Relaxed structures from a DFT study of an adlayer of NO on Si-terminated TaSi2(10-12)

They can include metastable forms and reference structures, such as a clean host or a free molecule. Learned potentials proposed many of the starting structures, and made any amorphous part.

A slab (N14O14Si60Ta27), relaxed in rev-vdW-DF2 with the first 45 atoms held:
115
Lattice="14.3049 0 0 -4.6427 10.6756 0 0 0 25" pbc="T T F"
Si 10.787 1.638 6
Si 6.519 2.264 6.038
Si -0.298 5.197 6
Si 9.74 5.822 6.038
Si 2.923 8.755 6
Si -1.344 9.381 6.038
Si 13.721 0.529 6.488
Si 2.636 4.087 6.488
Si 5.857 7.646 6.488
Ta 8.317 0.564 6.88
Si 4.068 1.101 6.86
Ta 11.538 4.123 6.88
Si 7.289 4.66 6.86
Ta 0.454 7.681 6.88
Si 10.509 8.218 6.86
Ta 0.257 3.004 7.31
Ta 3.478 6.563 7.31
Ta 6.698 10.121 7.31
Ta 1.67 0.107 7.74
Ta 4.891 3.665 7.74
Ta 8.112 7.224 7.74
Si 9.069 3.049 7.759
Si -2.015 6.607 7.759
Si 1.205 10.166 7.759
Si 12.182 1.921 8.132
Si 1.098 5.48 8.132
Si 4.319 9.038 8.132
Si 6.761 2.045 8.581
Si 2.493 2.671 8.62
Si 9.981 5.604 8.581
Si 5.714 6.229 8.62
Si -1.103 9.162 8.581
Si 8.935 9.788 8.62
Si 9.695 0.936 9.069
Si -1.389 4.494 9.069
Si 1.831 8.053 9.069
Si 0.042 1.508 9.442
Si 3.263 5.067 9.442
Si 6.483 8.625 9.442
Ta 4.291 0.971 9.461
Ta 7.512 4.53 9.461
Ta 10.733 8.088 9.461
Ta 10.536 3.411 9.891
Ta -0.548 6.97 9.891
Ta 2.672 10.528 9.891
Ta 11.949 0.515 10.335
Si 5.094 3.466 10.323
Ta 0.858 4.073 10.28
Si 8.278 6.999 10.348
Ta 4.088 7.629 10.267
Si -2.804 10.577 10.33
Si 8.165 2.31 10.629
Si 11.428 5.876 10.673
Si 0.243 9.42 10.691
Si 4.936 10.197 11.096
Si 2.784 2.412 11.188
Si 12.754 3.079 11.178
Si 5.969 6.028 11.219
Si 1.733 6.566 11.194
Si 9.153 9.51 11.214
Si 8.929 4.842 11.618
Si 5.666 1.289 11.679
Si -2.107 8.443 11.683
Si 2.368 8.927 11.947
Ta 0.3 1.414 12.048
Si 10.314 1.805 12.005
Ta 3.587 4.899 12.027
Si -0.747 5.417 12.058
Ta 6.728 8.526 12.05
Ta 3.212 0.277 12.659
Ta 9.604 7.292 12.697
Ta 7.929 0.885 12.844
Si 1.311 3.679 12.823
Ta 6.529 3.793 12.838
Ta 11.139 4.584 12.886
Si 4.328 8.011 12.851
Ta 0.207 7.815 12.975
Si 12.362 0.708 13.233
N 1.238 0.203 13.294
N 4.545 3.566 13.255
N 7.618 7.208 13.473
N 4.238 6.387 13.632
N 6.894 9.895 13.6
N 7.865 2.649 13.777
Si 6.129 6.297 13.756
Si -1.092 3.133 13.911
Si 1.898 5.843 13.873
N 11.052 6.354 13.998
Si -3.721 9.376 14.006
Si 0.832 10.11 13.955
Si -1.976 7.524 14.125
Si 4.669 9.896 14.242
O 3.336 1.454 14.273
Si 10.084 2.647 14.283
O 8.593 7.589 14.427
N 2.491 10.524 14.441
N 1.101 4.348 14.455
N 6.647 4.748 14.519
N 12.386 1.74 14.673
Si 3.897 2.902 14.708
O 10.73 5.236 14.794
O 3.259 6.353 14.771
N 0.613 7.513 14.863
O 6.22 9.747 14.905
O 8.589 2.858 15.008
O -0.17 4.069 15.059
N -2.261 8.959 15.073
O 3.297 9.705 15.296
O 11.122 1.974 15.396
O 6.338 5.792 15.388
O -3.67 9.155 15.659
N 0.138 10.178 15.833
O 0.805 7.32 16.021
O 4.069 3.479 16.11
O 4.4 0.403 16.457

A slab (N14O14Si60Ta27, net moment 2.2 μB), relaxed in rev-vdW-DF2 with the first 45 atoms held:
115
Lattice="14.3049 0 0 -4.6427 10.6756 0 0 0 25" pbc="T T F"
Si 10.787 1.638 6
Si 6.519 2.264 6.038
Si -0.298 5.197 6
Si 9.74 5.822 6.038
Si 2.923 8.755 6
Si -1.344 9.381 6.038
Si 13.721 0.529 6.488
Si 2.636 4.087 6.488
Si 5.857 7.646 6.488
Ta 8.317 0.564 6.88
Si 4.068 1.101 6.86
Ta 11.538 4.123 6.88
Si 7.289 4.66 6.86
Ta 0.454 7.681 6.88
Si 10.509 8.218 6.86
Ta 0.257 3.004 7.31
Ta 3.478 6.563 7.31
Ta 6.698 10.121 7.31
Ta 1.67 0.107 7.74
Ta 4.891 3.665 7.74
Ta 8.112 7.224 7.74
Si 9.069 3.049 7.759
Si -2.015 6.607 7.759
Si 1.205 10.166 7.759
Si 12.182 1.921 8.132
Si 1.098 5.48 8.132
Si 4.319 9.038 8.132
Si 6.761 2.045 8.581
Si 2.493 2.671 8.62
Si 9.981 5.604 8.581
Si 5.714 6.229 8.62
Si -1.103 9.162 8.581
Si 8.935 9.788 8.62
Si 9.695 0.936 9.069
Si -1.389 4.494 9.069
Si 1.831 8.053 9.069
Si 0.042 1.508 9.442
Si 3.263 5.067 9.442
Si 6.483 8.625 9.442
Ta 4.291 0.971 9.461
Ta 7.512 4.53 9.461
Ta 10.733 8.088 9.461
Ta 10.536 3.411 9.891
Ta -0.548 6.97 9.891
Ta 2.672 10.528 9.891
Ta 11.948 0.527 10.34
Si 5.041 3.432 10.299
Ta 0.852 4.07 10.341
Si 8.296 7.028 10.344
Ta 4.084 7.644 10.299
Si -2.863 10.508 10.334
Si 8.17 2.323 10.607
Si 11.424 5.88 10.669
Si 0.273 9.398 10.677
Si 2.754 2.395 11.091
Si 4.929 10.226 11.145
Si 12.749 3.087 11.214
Si 5.965 6.031 11.168
Si 1.73 6.6 11.213
Si 9.176 9.593 11.331
Si 8.953 4.884 11.589
Si 5.648 1.27 11.68
Si -2.134 8.392 11.655
Ta 0.247 1.429 12.042
Si 10.323 1.847 11.985
Ta 3.582 4.903 12.029
Si 2.399 8.94 11.981
Si -0.792 5.504 12.076
Ta 6.718 8.501 12.069
Ta 3.31 0.144 12.409
Ta 6.53 3.692 12.478
Ta 9.601 7.339 12.711
Ta 7.928 1.016 12.834
Si 1.288 3.695 12.885
Ta 11.095 4.649 12.906
Si 4.351 8.001 12.914
Ta 0.173 7.892 12.987
Si 12.39 0.669 13.302
N 4.714 3.619 13.319
N 1.458 0.378 13.499
Si 3.17 2.501 13.544
N 7.583 7.209 13.515
Si 6.281 5.981 13.634
N 4.283 6.358 13.629
N 6.837 9.893 13.619
N 7.76 2.842 13.767
Si 1.871 5.907 13.849
Si -1.182 3.143 13.866
N 11.094 6.458 14.003
Si -3.53 9.377 14.002
Si 0.648 10.278 14.029
Si 9.969 2.652 14.238
Si 4.579 9.962 14.239
O 2.517 1.03 14.319
O 8.591 7.571 14.443
N 2.362 10.622 14.35
N 1 4.47 14.472
N 12.297 1.779 14.686
O 4.287 3.041 14.667
O 10.573 5.337 14.73
Si -1.747 7.246 14.66
O 3.276 6.295 14.764
N 0.82 7.884 14.832
O 8.508 3.141 14.948
O 6.132 9.787 14.909
O -0.309 4.188 14.98
N -2.126 8.936 15.004
O 3.159 9.841 15.257
O 11.019 2.026 15.377
O -3.532 9.188 15.672
N -0.122 10.303 15.893
O 1.177 7.829 15.965
N -1.613 6.372 16.207
O 4.147 0.574 16.467
O -0.866 6.363 17.15

A slab (N15O15Si60Ta27), relaxed in rev-vdW-DF2 with the first 45 atoms held:
117
Lattice="14.3049 0 0 -4.6427 10.6756 0 0 0 25" pbc="T T F"
Si 10.787 1.638 6
Si 6.519 2.264 6.038
Si -0.298 5.197 6
Si 9.74 5.822 6.038
Si 2.923 8.755 6
Si -1.344 9.381 6.038
Si 13.721 0.529 6.488
Si 2.636 4.087 6.488
Si 5.857 7.646 6.488
Ta 8.317 0.564 6.88
Si 4.068 1.101 6.86
Ta 11.538 4.123 6.88
Si 7.289 4.66 6.86
Ta 0.454 7.681 6.88
Si 10.509 8.218 6.86
Ta 0.257 3.004 7.31
Ta 3.478 6.563 7.31
Ta 6.698 10.121 7.31
Ta 1.67 0.107 7.74
Ta 4.891 3.665 7.74
Ta 8.112 7.224 7.74
Si 9.069 3.049 7.759
Si -2.015 6.607 7.759
Si 1.205 10.166 7.759
Si 12.182 1.921 8.132
Si 1.098 5.48 8.132
Si 4.319 9.038 8.132
Si 6.761 2.045 8.581
Si 2.493 2.671 8.62
Si 9.981 5.604 8.581
Si 5.714 6.229 8.62
Si -1.103 9.162 8.581
Si 8.935 9.788 8.62
Si 9.695 0.936 9.069
Si -1.389 4.494 9.069
Si 1.831 8.053 9.069
Si 0.042 1.508 9.442
Si 3.263 5.067 9.442
Si 6.483 8.625 9.442
Ta 4.291 0.971 9.461
Ta 7.512 4.53 9.461
Ta 10.733 8.088 9.461
Ta 10.536 3.411 9.891
Ta -0.548 6.97 9.891
Ta 2.672 10.528 9.891
Ta 11.945 0.511 10.333
Si 5.082 3.492 10.32
Ta 0.854 4.07 10.288
Si 8.27 6.997 10.336
Ta 4.087 7.629 10.281
Si -2.817 10.561 10.318
Si 8.186 2.309 10.613
Si 11.43 5.881 10.664
Si 0.219 9.407 10.662
Si 4.932 10.213 11.108
Si 2.773 2.42 11.172
Si 12.767 3.066 11.186
Si 5.961 6.022 11.221
Si 1.716 6.554 11.219
Si 9.136 9.52 11.225
Si 8.935 4.843 11.608
Si 5.694 1.346 11.661
Si -2.112 8.435 11.716
Si 2.372 8.881 11.891
Si 10.34 1.807 12.001
Ta 3.572 4.893 12.043
Ta 0.321 1.401 12.09
Si -0.752 5.446 12.064
Ta 6.702 8.52 12.051
Ta 3.257 0.238 12.52
Ta 9.591 7.292 12.669
Ta 7.947 0.95 12.838
Ta 6.506 3.82 12.831
Si 1.348 3.667 12.857
Ta 11.136 4.614 12.886
Si 4.317 8.023 12.887
Ta 0.171 7.868 13.013
N 1.344 0.229 13.336
Si 12.38 0.652 13.263
N 4.523 3.53 13.27
N 7.637 7.201 13.46
Si 1.015 10.247 13.499
N 4.191 6.383 13.63
N 6.838 9.878 13.616
N 7.915 2.728 13.736
Si 6.115 6.328 13.744
Si -1.133 3.098 13.864
Si 1.813 5.884 13.87
Si -3.636 9.338 13.902
N 11.08 6.433 13.952
O 3.669 1.207 14.298
Si 10.122 2.667 14.273
Si 4.591 9.937 14.271
O 8.604 7.614 14.409
N 7.055 0.004 14.478
N 1.034 4.375 14.455
N 6.604 4.769 14.515
Si -1.773 7.217 14.611
N 12.383 1.715 14.68
Si 3.99 2.74 14.708
O 10.621 5.309 14.727
O 3.209 6.328 14.763
N 0.664 8.02 14.894
O 6.151 9.75 14.915
O 8.621 2.932 14.971
O -0.268 4.101 14.997
N -2.341 8.858 15.094
O 3.189 9.796 15.299
O 11.118 1.962 15.403
O 6.299 5.824 15.379
O -3.721 9.067 15.592
O 0.937 8.127 16.04
O 3.962 3.293 16.13
N -1.389 10.203 16.248
N -1.798 6.486 16.397
O 2.426 0.003 16.843
O -0.877 6.028 16.98

A slab (N15O15Si60Ta27), relaxed in rev-vdW-DF2 with the first 45 atoms held:
117
Lattice="14.3049 0 0 -4.6427 10.6756 0 0 0 25" pbc="T T F"
Si 10.787 1.638 6
Si 6.519 2.264 6.038
Si -0.298 5.197 6
Si 9.74 5.822 6.038
Si 2.923 8.755 6
Si -1.344 9.381 6.038
Si 13.721 0.529 6.488
Si 2.636 4.087 6.488
Si 5.857 7.646 6.488
Ta 8.317 0.564 6.88
Si 4.068 1.101 6.86
Ta 11.538 4.123 6.88
Si 7.289 4.66 6.86
Ta 0.454 7.681 6.88
Si 10.509 8.218 6.86
Ta 0.257 3.004 7.31
Ta 3.478 6.563 7.31
Ta 6.698 10.121 7.31
Ta 1.67 0.107 7.74
Ta 4.891 3.665 7.74
Ta 8.112 7.224 7.74
Si 9.069 3.049 7.759
Si -2.015 6.607 7.759
Si 1.205 10.166 7.759
Si 12.182 1.921 8.132
Si 1.098 5.48 8.132
Si 4.319 9.038 8.132
Si 6.761 2.045 8.581
Si 2.493 2.671 8.62
Si 9.981 5.604 8.581
Si 5.714 6.229 8.62
Si -1.103 9.162 8.581
Si 8.935 9.788 8.62
Si 9.695 0.936 9.069
Si -1.389 4.494 9.069
Si 1.831 8.053 9.069
Si 0.042 1.508 9.442
Si 3.263 5.067 9.442
Si 6.483 8.625 9.442
Ta 4.291 0.971 9.461
Ta 7.512 4.53 9.461
Ta 10.733 8.088 9.461
Ta 10.536 3.411 9.891
Ta -0.548 6.97 9.891
Ta 2.672 10.528 9.891
Ta 11.936 0.512 10.319
Si 5.098 3.478 10.328
Ta 0.862 4.077 10.303
Si 8.273 7.004 10.333
Ta 4.08 7.617 10.258
Si -2.81 10.583 10.324
Si 8.208 2.303 10.653
Si 11.408 5.877 10.679
Si 0.266 9.415 10.696
Si 4.952 10.183 11.091
Si 2.76 2.406 11.167
Si 12.754 3.009 11.234
Si 5.981 6.03 11.222
Si 1.714 6.58 11.227
Si 9.168 9.584 11.226
Si -2.076 8.416 11.486
Si 5.764 1.325 11.621
Si 8.914 4.884 11.658
Si 10.299 1.796 12.003
Ta 3.589 4.915 12.049
Ta 6.766 8.529 12.022
Si 2.376 8.918 11.984
Ta 0.339 1.412 12.095
Si -0.745 5.501 12.077
Ta 9.594 7.375 12.575
Ta 3.255 0.109 12.673
Si 4.367 8.035 12.828
Ta 7.954 0.809 12.913
Si 1.357 3.68 12.85
Ta 6.538 3.803 12.888
Ta 11.162 4.604 12.943
Ta 0.116 7.94 13.085
N 1.333 0.14 13.272
N 4.536 3.575 13.258
N 7.674 7.196 13.455
N 4.262 6.416 13.636
N 6.966 9.977 13.581
N 7.777 2.573 13.84
Si 6.158 6.333 13.765
Si -2.35 7.436 13.753
Si 12.902 0.458 13.887
Si -1.142 3.125 13.913
Si 1.866 5.921 13.896
N -1.587 9.104 14.1
Si 1.231 10.094 14.106
Si 5.061 9.916 14.161
O 3.657 1.276 14.252
Si 10.086 2.661 14.301
N 1.068 4.415 14.429
O 8.718 7.53 14.361
Si -3.494 9.563 14.425
N 6.654 4.777 14.532
N 11.379 5.581 14.502
N 2.872 10.425 14.612
Si 3.97 2.806 14.684
N 12.386 1.827 14.823
O 3.267 6.386 14.759
N 0.547 7.402 14.912
O 8.568 2.784 15.016
O -0.225 4.15 14.981
O 6.45 9.507 14.989
N 9.285 10.171 15.159
O -2.479 6.576 15.283
O 3.779 9.599 15.295
O 11.077 1.944 15.442
O 6.378 5.83 15.401
O -2.227 9.434 15.516
N 0.333 10.596 15.949
O 4.035 3.322 16.119
O 0.667 7.193 16.083
O 8.891 9.975 16.319
O 5.613 0.587 16.649

A slab (N15O15Si60Ta27), relaxed in rev-vdW-DF2 with the first 45 atoms held:
117
Lattice="14.3049 0 0 -4.6427 10.6756 0 0 0 25" pbc="T T F"
Si 10.787 1.638 6
Si 6.519 2.264 6.038
Si -0.298 5.197 6
Si 9.74 5.822 6.038
Si 2.923 8.755 6
Si -1.344 9.381 6.038
Si 13.721 0.529 6.488
Si 2.636 4.087 6.488
Si 5.857 7.646 6.488
Ta 8.317 0.564 6.88
Si 4.068 1.101 6.86
Ta 11.538 4.123 6.88
Si 7.289 4.66 6.86
Ta 0.454 7.681 6.88
Si 10.509 8.218 6.86
Ta 0.257 3.004 7.31
Ta 3.478 6.563 7.31
Ta 6.698 10.121 7.31
Ta 1.67 0.107 7.74
Ta 4.891 3.665 7.74
Ta 8.112 7.224 7.74
Si 9.069 3.049 7.759
Si -2.015 6.607 7.759
Si 1.205 10.166 7.759
Si 12.182 1.921 8.132
Si 1.098 5.48 8.132
Si 4.319 9.038 8.132
Si 6.761 2.045 8.581
Si 2.493 2.671 8.62
Si 9.981 5.604 8.581
Si 5.714 6.229 8.62
Si -1.103 9.162 8.581
Si 8.935 9.788 8.62
Si 9.695 0.936 9.069
Si -1.389 4.494 9.069
Si 1.831 8.053 9.069
Si 0.042 1.508 9.442
Si 3.263 5.067 9.442
Si 6.483 8.625 9.442
Ta 4.291 0.971 9.461
Ta 7.512 4.53 9.461
Ta 10.733 8.088 9.461
Ta 10.536 3.411 9.891
Ta -0.548 6.97 9.891
Ta 2.672 10.528 9.891
Si 5.036 3.447 10.262
Ta 0.863 4.08 10.347
Si 8.286 7.05 10.337
Ta 4.095 7.647 10.306
Si -2.854 10.515 10.339
Ta 11.946 0.542 10.384
Si 8.188 2.334 10.595
Si 11.437 5.879 10.695
Si 0.275 9.399 10.675
Si 2.777 2.41 11.101
Si 4.912 10.248 11.147
Si 12.767 3.086 11.195
Si 5.999 6.041 11.19
Si 1.747 6.623 11.232
Si 9.204 9.601 11.337
Si 8.991 4.911 11.515
Si 5.63 1.26 11.711
Si -2.124 8.383 11.664
Ta 0.308 1.452 12.05
Ta 3.595 4.91 12.027
Ta 6.731 8.516 12.012
Si 2.44 8.971 12.014
Si -0.75 5.527 12.09
Si 10.384 1.891 12.258
Ta 3.312 0.135 12.405
Ta 6.521 3.687 12.42
Ta 9.597 7.324 12.706
Ta 7.943 1.005 12.763
Si 1.3 3.762 12.92
Ta 11.071 4.571 12.904
Si 4.396 8.054 12.936
Ta 0.19 7.928 12.994
Si 12.372 0.596 13.126
N 4.733 3.661 13.311
N 7.555 7.131 13.447
N 1.46 0.367 13.525
Si 3.131 2.495 13.547
Si 8.87 3.451 13.722
N 4.407 6.404 13.69
N 6.906 9.832 13.671
Si 6.261 5.947 13.754
Si -1.104 3.342 13.88
Si 1.955 5.989 13.866
N 9.766 0.999 14.003
N 11.099 6.386 13.983
Si -3.516 9.352 14.03
Si 0.764 10.348 13.991
O 2.548 1.013 14.335
N 7.327 4.072 14.255
Si 4.968 9.911 14.325
N 2.516 10.504 14.251
O 8.555 7.543 14.39
N 1.073 4.574 14.507
N 12.802 1.692 14.587
O 8.839 1.908 14.638
O 4.34 2.997 14.59
Si -1.743 7.193 14.62
O 10.632 5.292 14.795
O 3.356 6.353 14.797
N 0.838 7.913 14.837
O -0.264 4.366 15.022
N -2.124 8.87 15.014
O 6.781 5.106 15.132
O 6.423 9.508 15.069
O 3.392 9.899 15.167
O 13.099 1.218 15.697
O -3.578 9.104 15.678
N 0.233 10.552 15.852
O 1.196 7.868 15.973
O 4.366 0.783 16.395
N -1.837 6.54 16.427
O -0.967 6.108 17.093

A slab (N15O15Si60Ta27, net moment 3.5 μB), relaxed in rev-vdW-DF2 with the first 45 atoms held:
117
Lattice="14.3049 0 0 -4.6427 10.6756 0 0 0 25" pbc="T T F"
Si 10.787 1.638 6
Si 6.519 2.264 6.038
Si -0.298 5.197 6
Si 9.74 5.822 6.038
Si 2.923 8.755 6
Si -1.344 9.381 6.038
Si 13.721 0.529 6.488
Si 2.636 4.087 6.488
Si 5.857 7.646 6.488
Ta 8.317 0.564 6.88
Si 4.068 1.101 6.86
Ta 11.538 4.123 6.88
Si 7.289 4.66 6.86
Ta 0.454 7.681 6.88
Si 10.509 8.218 6.86
Ta 0.257 3.004 7.31
Ta 3.478 6.563 7.31
Ta 6.698 10.121 7.31
Ta 1.67 0.107 7.74
Ta 4.891 3.665 7.74
Ta 8.112 7.224 7.74
Si 9.069 3.049 7.759
Si -2.015 6.607 7.759
Si 1.205 10.166 7.759
Si 12.182 1.921 8.132
Si 1.098 5.48 8.132
Si 4.319 9.038 8.132
Si 6.761 2.045 8.581
Si 2.493 2.671 8.62
Si 9.981 5.604 8.581
Si 5.714 6.229 8.62
Si -1.103 9.162 8.581
Si 8.935 9.788 8.62
Si 9.695 0.936 9.069
Si -1.389 4.494 9.069
Si 1.831 8.053 9.069
Si 0.042 1.508 9.442
Si 3.263 5.067 9.442
Si 6.483 8.625 9.442
Ta 4.291 0.971 9.461
Ta 7.512 4.53 9.461
Ta 10.733 8.088 9.461
Ta 10.536 3.411 9.891
Ta -0.548 6.97 9.891
Ta 2.672 10.528 9.891
Si 5.035 3.441 10.265
Ta 0.862 4.08 10.342
Si 8.283 7.05 10.333
Ta 4.095 7.646 10.304
Si -2.842 10.515 10.348
Ta 11.947 0.539 10.383
Si 8.183 2.34 10.585
Si 11.443 5.877 10.698
Si 0.286 9.396 10.692
Si 2.775 2.402 11.107
Si 4.912 10.246 11.143
Si 12.766 3.083 11.198
Si 5.997 6.042 11.188
Si 1.746 6.625 11.236
Si 9.207 9.604 11.332
Si 9 4.914 11.509
Si 5.627 1.269 11.696
Si -2.119 8.386 11.655
Ta 0.304 1.455 12.046
Ta 3.596 4.913 12.025
Ta 6.727 8.518 12.01
Si 2.429 8.987 12.041
Si -0.743 5.525 12.105
Si 10.391 1.892 12.265
Ta 6.522 3.692 12.419
Ta 3.335 0.121 12.452
Ta 7.946 1.018 12.741
Ta 9.597 7.33 12.695
Si 1.305 3.755 12.907
Ta 11.067 4.571 12.913
Si 4.394 8.046 12.928
Ta 0.18 7.91 13.008
Si 12.367 0.594 13.127
N 4.735 3.664 13.315
N 7.555 7.136 13.442
N 1.463 0.384 13.517
Si 3.155 2.507 13.547
Si 8.866 3.44 13.71
N 4.412 6.402 13.692
N 6.898 9.83 13.67
Si 6.265 5.949 13.755
Si -1.094 3.344 13.901
Si 1.962 5.97 13.88
N 9.764 0.996 14.003
N 11.095 6.391 13.986
Si -3.542 9.37 14.017
N 7.333 4.078 14.249
Si 0.711 10.312 14.158
N 2.49 10.477 14.173
O 2.553 1.021 14.33
Si 4.955 9.911 14.312
O 8.557 7.555 14.378
N 1.105 4.535 14.51
N 12.801 1.684 14.589
O 8.821 1.895 14.627
O 4.336 3.022 14.612
Si -1.778 7.232 14.643
O 10.526 5.324 14.752
O 3.366 6.35 14.801
N 0.831 7.882 14.852
N -2.149 8.905 14.989
O -0.203 4.294 15.065
O 6.792 5.108 15.13
O 6.405 9.502 15.065
O 3.366 9.909 15.121
O 13.098 1.205 15.695
O -3.604 9.142 15.665
N 5.063 0.06 15.862
O 1.18 7.84 15.992
N -1.646 6.365 16.213
O 4.152 0.234 16.621
O -0.974 6.493 17.198

A slab (N16O16Si60Ta27), relaxed in rev-vdW-DF2 with the first 45 atoms held:
119
Lattice="14.3049 0 0 -4.6427 10.6756 0 0 0 25" pbc="T T F"
Si 10.787 1.638 6
Si 6.519 2.264 6.038
Si -0.298 5.197 6
Si 9.74 5.822 6.038
Si 2.923 8.755 6
Si -1.344 9.381 6.038
Si 13.721 0.529 6.488
Si 2.636 4.087 6.488
Si 5.857 7.646 6.488
Ta 8.317 0.564 6.88
Si 4.068 1.101 6.86
Ta 11.538 4.123 6.88
Si 7.289 4.66 6.86
Ta 0.454 7.681 6.88
Si 10.509 8.218 6.86
Ta 0.257 3.004 7.31
Ta 3.478 6.563 7.31
Ta 6.698 10.121 7.31
Ta 1.67 0.107 7.74
Ta 4.891 3.665 7.74
Ta 8.112 7.224 7.74
Si 9.069 3.049 7.759
Si -2.015 6.607 7.759
Si 1.205 10.166 7.759
Si 12.182 1.921 8.132
Si 1.098 5.48 8.132
Si 4.319 9.038 8.132
Si 6.761 2.045 8.581
Si 2.493 2.671 8.62
Si 9.981 5.604 8.581
Si 5.714 6.229 8.62
Si -1.103 9.162 8.581
Si 8.935 9.788 8.62
Si 9.695 0.936 9.069
Si -1.389 4.494 9.069
Si 1.831 8.053 9.069
Si 0.042 1.508 9.442
Si 3.263 5.067 9.442
Si 6.483 8.625 9.442
Ta 4.291 0.971 9.461
Ta 7.512 4.53 9.461
Ta 10.733 8.088 9.461
Ta 10.536 3.411 9.891
Ta -0.548 6.97 9.891
Ta 2.672 10.528 9.891
Ta 11.963 0.477 10.349
Si 5.02 3.447 10.313
Ta 0.829 4.042 10.305
Si 8.258 6.993 10.347
Ta 4.057 7.638 10.338
Si -2.858 10.567 10.327
Si 11.381 5.898 10.649
Si 0.278 9.467 10.607
Si 8.206 2.325 10.709
Si 1.694 6.583 11.097
Si 4.951 10.172 11.114
Si 2.788 2.486 11.213
Si 12.784 3.004 11.183
Si 5.941 5.955 11.22
Si 9.184 9.514 11.336
Si -2.098 8.459 11.506
Si 5.786 1.315 11.64
Si 8.968 4.881 11.596
Si 10.417 1.924 11.988
Ta 3.476 4.945 12.033
Si 2.401 8.999 11.973
Ta 0.318 1.32 12.095
Si -0.755 5.412 12.073
Ta 6.669 8.434 12.063
Ta 3.287 0.281 12.437
Ta 6.651 3.714 12.385
Si 1.348 3.961 12.788
Ta 9.413 7.297 12.787
Ta 0.021 8.209 12.848
Ta 8.085 0.923 12.929
Ta 11.181 4.637 12.921
Si 4.349 7.806 12.918
Si 12.384 0.715 13.289
O 1.564 0.171 13.543
Si 1.79 6.398 13.637
N 7.408 7.044 13.607
N 6.955 9.866 13.636
N 0.36 2.9 13.706
N -0.007 6.126 13.715
N 3.717 6.39 13.67
N 3.276 9.422 13.675
Si 4.469 3.312 13.778
Si -2.187 6.999 13.783
Si 5.15 9.986 13.769
Si 1.099 10.429 13.828
N 4.064 1.581 13.911
Si 6.567 5.552 14.047
Si -4.126 9.632 13.998
Si 9.686 2.76 14.125
N 7.583 4.147 14.149
N -3.402 8.1 14.19
Si -1.346 3.258 14.273
O 8.459 7.5 14.496
N -0.438 8.872 14.619
N 12.1 1.759 14.692
N 10.782 5.248 14.712
O 4.978 0.902 14.823
N 7.916 1.349 14.797
O -0.945 6.262 14.823
O 2.302 9.537 14.761
O 2.834 6.378 14.943
O 8.632 3.845 14.972
O 6.194 9.651 15.03
O 10.76 2.05 15.227
O 0.084 3.189 15.195
N 4.715 4.046 15.474
N 5.536 5.299 15.535
O -0.796 9.178 15.711
O 10.588 5.564 15.833
N 9.819 10.137 15.836
O 7.736 1.515 15.952
O 8.839 9.936 16.447
O 4.108 3.754 16.497
O 5.444 5.984 16.55

A slab (N16O16Si60Ta27), relaxed in rev-vdW-DF2 with the first 45 atoms held:
119
Lattice="14.3049 0 0 -4.6427 10.6756 0 0 0 25" pbc="T T F"
Si 10.787 1.638 6
Si 6.519 2.264 6.038
Si -0.298 5.197 6
Si 9.74 5.822 6.038
Si 2.923 8.755 6
Si -1.344 9.381 6.038
Si 13.721 0.529 6.488
Si 2.636 4.087 6.488
Si 5.857 7.646 6.488
Ta 8.317 0.564 6.88
Si 4.068 1.101 6.86
Ta 11.538 4.123 6.88
Si 7.289 4.66 6.86
Ta 0.454 7.681 6.88
Si 10.509 8.218 6.86
Ta 0.257 3.004 7.31
Ta 3.478 6.563 7.31
Ta 6.698 10.121 7.31
Ta 1.67 0.107 7.74
Ta 4.891 3.665 7.74
Ta 8.112 7.224 7.74
Si 9.069 3.049 7.759
Si -2.015 6.607 7.759
Si 1.205 10.166 7.759
Si 12.182 1.921 8.132
Si 1.098 5.48 8.132
Si 4.319 9.038 8.132
Si 6.761 2.045 8.581
Si 2.493 2.671 8.62
Si 9.981 5.604 8.581
Si 5.714 6.229 8.62
Si -1.103 9.162 8.581
Si 8.935 9.788 8.62
Si 9.695 0.936 9.069
Si -1.389 4.494 9.069
Si 1.831 8.053 9.069
Si 0.042 1.508 9.442
Si 3.263 5.067 9.442
Si 6.483 8.625 9.442
Ta 4.291 0.971 9.461
Ta 7.512 4.53 9.461
Ta 10.733 8.088 9.461
Ta 10.536 3.411 9.891
Ta -0.548 6.97 9.891
Ta 2.672 10.528 9.891
Ta 11.944 0.46 10.267
Si 5.11 3.462 10.307
Ta 0.841 4.105 10.318
Ta 4.082 7.573 10.254
Si -2.835 10.532 10.319
Si 8.249 6.983 10.376
Si 11.344 5.872 10.734
Si 0.247 9.47 10.697
Si 8.198 2.306 10.768
Si 2.875 2.642 11.047
Si 4.929 10.111 11.146
Si 12.808 2.935 11.178
Si 5.963 5.983 11.194
Si 1.73 6.579 11.249
Si 9.082 9.47 11.412
Si -2.095 8.407 11.505
Si 5.761 1.278 11.691
Si 8.942 4.845 11.653
Si 2.375 8.818 11.71
Si 10.4 1.827 11.954
Si -0.856 5.468 11.956
Ta 0.236 1.192 12.068
Ta 3.598 5.034 12.073
Ta 6.671 8.448 12.104
Ta 6.609 3.712 12.432
Ta 3.183 0.27 12.65
N 2.078 2.031 12.573
Ta 9.406 7.202 12.841
Ta 8.022 0.712 12.916
Si 1.469 3.708 12.885
Ta 0.039 7.957 12.88
Ta 11.168 4.365 12.956
N 3.028 9.182 13.309
N 7.282 6.922 13.55
O -3.135 10.353 13.605
Si -1.144 2.946 13.744
Si 4.576 8.262 13.728
N 6.918 9.938 13.666
Si 4.39 3.248 13.768
N 13.559 1.305 13.884
Si -1.975 6.534 13.888
N 4.339 6.489 13.893
Si 1.907 6.039 13.952
Si 8.513 10.345 13.951
Si 0.87 10.593 13.966
O 0.34 3.689 14.122
N -3.25 7.676 14.124
N -0.633 9.596 14.067
N 3.927 1.585 14.187
Si 9.581 2.51 14.18
N 7.49 4.088 14.188
Si 6.217 5.533 14.221
O 1.757 9.098 14.17
Si 5.513 10.572 14.405
N 0.404 6.705 14.505
O 8.359 7.276 14.476
N 7.74 0.968 14.8
N 10.923 4.891 14.798
Si -2.971 9.227 14.83
O 5.053 1.137 15.03
O 8.52 3.679 14.985
O 3.193 6.438 14.957
O -0.781 6.195 15.109
O 4.891 9.178 15.116
O 10.37 1.382 15.191
N 5.039 4.092 15.22
O -1.383 9.399 15.325
O 8.972 9.769 15.476
O 10.776 5.166 15.942
O 7.569 1.077 15.967
N 6.273 6.131 16.011
N -4.119 9.576 16.085
O 5.298 3.667 16.334
O 6.445 5.495 16.983
